Relaxed surfaces of Al2CdGeN4 (Pmn21)

Miller indices refer to the conventional cell with roughly a = 6.5 Å, b = 5.5 Å, c = 5.2 Å. A slab's termination, or an adsorbate's site, needn't be the most stable one. Unless it was free, the lattice is the bulk crystal's, which may come from another functional.

A (010) slab (8 Al, 4 Cd, 4 Ge and 16 N atoms), relaxed in r2SCAN:
32
Lattice="5.2239 0 0 0 6.5153 0 0 0 23.6975" pbc="T T F"
N 2.964 3.258 7.221
Cd 5.127 3.258 7.183
N 3.378 0 7.562
Ge 5.127 0 7.732
Al 2.655 1.693 8.113
Al 2.655 4.823 8.113
N 0.76 1.474 8.284
N 0.76 5.041 8.284
N 3.362 1.822 9.922
N 3.362 4.693 9.922
Al 0.009 1.656 10.056
Al 0.009 4.859 10.056
N 0.772 3.258 10.665
Ge 2.638 3.258 10.828
Cd 2.628 0 10.891
N 0.373 0 11.002
N 2.985 3.258 12.695
Cd 0.016 3.258 12.806
Ge 0.026 0 12.869
N 3.384 0 13.032
Al 2.621 1.601 13.641
Al 2.621 4.914 13.641
N 0.751 1.435 13.775
N 0.751 5.08 13.775
N 3.372 1.783 15.413
N 3.372 4.732 15.413
Al 0.043 1.565 15.585
Al 0.043 4.95 15.585
Ge 2.515 3.258 15.966
N 0.766 3.258 16.135
N 0.352 0 16.477
Cd 2.515 0 16.515

A (110) slab (12 Al, 6 Cd, 6 Ge and 24 N atoms), relaxed in r2SCAN:
48
Lattice="5.2239 0 0 0 8.5252 0 0 0 26.2917" pbc="T T F"
Cd 2.568 7.869 7.148
N 0.416 7.938 7.314
N 3.371 5.933 7.593
Al 5.106 6.278 7.794
N 0.748 2.335 8.4
Ge 0.046 0.652 8.605
Al 2.526 2.307 8.613
N 3.393 0.716 8.807
N 0.757 5.239 9.047
Ge 2.617 5.391 9.142
N 3.353 3.701 9.429
Al 0.01 3.584 9.559
N 0.757 0.161 10.286
Al 2.627 8.409 10.369
N 2.972 6.536 10.639
Cd 0.02 6.634 10.72
N 0.363 3.016 11.431
Cd 2.628 2.972 11.446
Al 0.02 1.121 11.712
N 3.36 0.901 11.794
Al 2.626 5.971 12.448
N 0.747 5.878 12.661
Ge 0.012 4.193 12.862
N 3.374 4.323 13.035
N 0.762 0.279 13.257
Ge 2.624 0.409 13.429
N 3.359 7.249 13.63
Al 0.014 7.156 13.844
N 0.749 3.701 14.498
Al 2.632 3.481 14.579
Cd 0.016 1.63 14.846
N 2.975 1.586 14.861
Cd 2.632 6.493 15.571
N 0.36 6.592 15.653
Al 0.016 4.718 15.923
N 3.369 4.441 16.006
Al 2.622 1.018 16.732
N 0.741 0.902 16.863
Ge 0.005 7.736 17.15
N 3.369 7.888 17.245
N 0.781 3.886 17.485
Al 5.138 2.295 17.679
Ge 2.658 3.95 17.686
N 3.36 2.267 17.891
Al 2.494 6.849 18.498
N 0.759 7.194 18.699
N 3.028 5.189 18.978
Cd 5.18 5.258 19.144

A (120) slab (20 Al, 10 Cd, 10 Ge and 40 N atoms), relaxed in r2SCAN:
80
Lattice="5.2239 0 0 0 14.1431 0 0 0 26.4533" pbc="T T F"
N 3.383 12.399 7.344
N 0.737 14.115 7.422
Ge 5.141 12.535 7.503
Al 2.532 13.99 7.602
N 3.362 3.704 7.74
Cd 2.603 5.74 7.929
Al 5.1 3.964 8.032
N 0.435 5.678 8.111
Cd 5.159 9.229 8.325
N 2.982 9.266 8.342
Al 2.656 11.044 8.545
N 0.759 11.372 8.569
N 3.338 0.975 8.771
Al 5.216 0.869 8.936
N 0.751 2.571 8.896
Ge 2.615 2.702 9.036
Ge 0.033 6.405 9.749
Al 2.647 8.234 9.837
N 3.392 6.476 9.937
N 0.762 8.077 10.037
N 3.349 11.719 10.227
Al 0.004 11.91 10.289
N 0.353 13.839 10.487
Cd 2.626 13.794 10.502
N 2.967 3.317 10.816
Cd 0.011 3.383 10.94
Al 2.635 5.219 11.135
N 0.76 5.445 11.18
N 3.368 9.079 11.405
Al 0.018 8.92 11.541
N 0.765 10.678 11.474
Ge 2.632 10.746 11.65
Ge 0.009 0.4 12.23
N 3.371 0.481 12.41
Al 2.622 2.231 12.37
N 0.742 2.069 12.548
N 3.364 5.692 12.828
Al 0.018 5.93 12.821
Cd 2.629 7.779 13.006
N 0.372 7.807 13.106
N 2.984 11.475 13.347
Cd 0.017 11.503 13.447
Al 2.63 13.352 13.632
N 0.752 13.59 13.626
N 3.354 3.07 13.905
N 0.759 4.658 14.044
Al 0.01 2.908 14.084
Ge 2.621 4.739 14.224
Ge 0.02 8.535 14.803
Al 2.63 10.362 14.912
N 3.377 8.604 14.979
N 0.756 10.202 15.049
N 3.372 13.837 15.273
Al 0.023 14.063 15.318
Cd 2.623 1.755 15.513
N 0.355 1.821 15.637
N 2.965 5.443 15.966
Cd 0.015 5.488 15.951
Al 2.616 7.372 16.164
N 0.737 7.563 16.226
N 3.374 11.205 16.416
N 0.78 12.806 16.517
Al 0.035 11.048 16.616
Ge 2.645 12.877 16.705
Ge 0.003 2.437 17.417
Al 2.604 4.27 17.517
N 3.363 2.568 17.557
N 0.726 4.163 17.683
N 3.371 7.91 17.884
Al 0.044 8.238 17.908
N 0.37 10.016 18.112
Cd 2.547 10.053 18.128
N 3.047 13.604 18.342
Al 2.488 1.175 18.421
Cd 5.215 13.542 18.524
N 0.75 1.435 18.713
Al 5.144 5.292 18.851
N 3.349 5.166 19.032
Ge 2.529 6.747 18.95
N 0.771 6.883 19.11

A (230) slab (28 Al, 14 Cd, 14 Ge and 56 N atoms), relaxed in r2SCAN:
112
Lattice="5.2239 0 0 0 22.4268 0 0 0 25.5781" pbc="T T F"
N 3.361 3.192 7.217
Cd 2.564 5.19 7.151
N 0.412 5.218 7.323
N 0.732 21.942 7.337
N 3.381 20.226 7.444
Al 5.092 3.507 7.482
Al 2.525 21.826 7.533
Ge 5.139 20.375 7.588
N 0.747 2.244 8.514
N 3.334 0.64 8.582
Ge 2.608 2.371 8.636
Cd 2.611 13.656 8.739
Al 5.213 0.557 8.751
Ge 0.045 6.204 8.822
N 3.38 11.623 8.797
N 2.986 17.239 8.767
Cd 5.159 17.173 8.751
Al 2.655 19.017 8.795
N 0.76 19.352 8.782
N 0.752 7.886 8.927
N 0.443 13.638 8.93
N 3.39 6.224 9.029
Al 2.532 7.84 9.124
Al 5.118 11.917 9.061
N 0.768 10.638 10.081
N 3.361 9.058 10.173
Ge 2.627 10.794 10.211
N 2.965 3.211 10.319
Al 0.017 8.928 10.287
Cd 0.011 3.313 10.436
Al 2.624 5.117 10.407
N 0.752 5.393 10.379
Al 2.65 16.367 10.364
N 3.348 19.881 10.397
Al 0.003 20.065 10.425
N 0.35 22.01 10.426
Ge 0.041 14.542 10.478
Cd 2.621 21.956 10.456
N 3.399 14.643 10.632
N 0.766 16.249 10.581
N 0.77 18.984 11.742
N 3.371 17.389 11.834
N 2.982 11.612 11.9
Ge 2.637 19.063 11.924
Al 2.619 2.314 11.993
N 3.356 5.845 11.999
Al 0.019 6.09 11.957
N 0.364 7.988 12.025
Cd 2.632 7.974 12.012
Cd 0.023 11.691 12.009
Al 2.647 13.533 11.978
N 0.774 13.77 12.007
Al 0.021 17.23 12
Ge 0.005 0.479 12.072
N 0.738 2.178 12.183
N 3.367 0.583 12.258
N 0.755 4.952 13.32
N 3.35 3.357 13.395
Ge 2.617 5.056 13.506
Al 0.007 3.221 13.585
Al 2.633 10.732 13.578
N 3.386 14.192 13.571
Al 0.036 14.429 13.6
Cd 2.635 16.271 13.569
Cd 0.02 19.988 13.566
N 2.976 19.973 13.553
Al 2.631 21.872 13.621
N 0.744 22.117 13.579
Ge 0.025 8.899 13.654
N 0.759 10.572 13.744
N 0.37 16.35 13.678
N 3.382 8.978 13.836
N 0.787 13.319 14.946
N 3.377 11.713 14.997
Cd 2.623 2.222 15.142
Cd 0.009 6.006 15.122
Ge 2.653 13.419 15.1
N 3.364 0.142 15.199
Al 0.012 0.418 15.171
N 2.962 5.952 15.152
Al 2.615 7.897 15.153
N 0.736 8.081 15.181
Al 0.038 11.594 15.214
N 0.353 2.324 15.259
Al 2.629 19.034 15.291
Ge 0.015 17.168 15.367
N 0.749 18.904 15.405
N 3.379 17.323 15.497
Al 2.506 16.044 16.517
Al 5.144 20.122 16.454
N 0.778 21.737 16.549
N 3.055 14.324 16.648
N 3.364 20.076 16.651
Al 2.601 4.978 16.827
N 3.372 8.61 16.796
Al 0.043 8.945 16.784
N 0.374 10.723 16.811
Cd 2.547 10.789 16.827
Cd 5.223 14.305 16.84
N 0.768 16.338 16.781
Ge 2.657 21.758 16.756
Ge 5.22 3.164 16.942
N 0.722 4.895 16.996
N 3.359 3.291 17.064
Al 5.137 6.136 18.045
Ge 2.527 7.586 17.99
Al 2.48 2.028 18.096
N 0.769 7.736 18.134
N 3.344 6.02 18.241
N 3.024 0.317 18.255
Cd 5.176 0.345 18.427
N 0.749 2.343 18.361
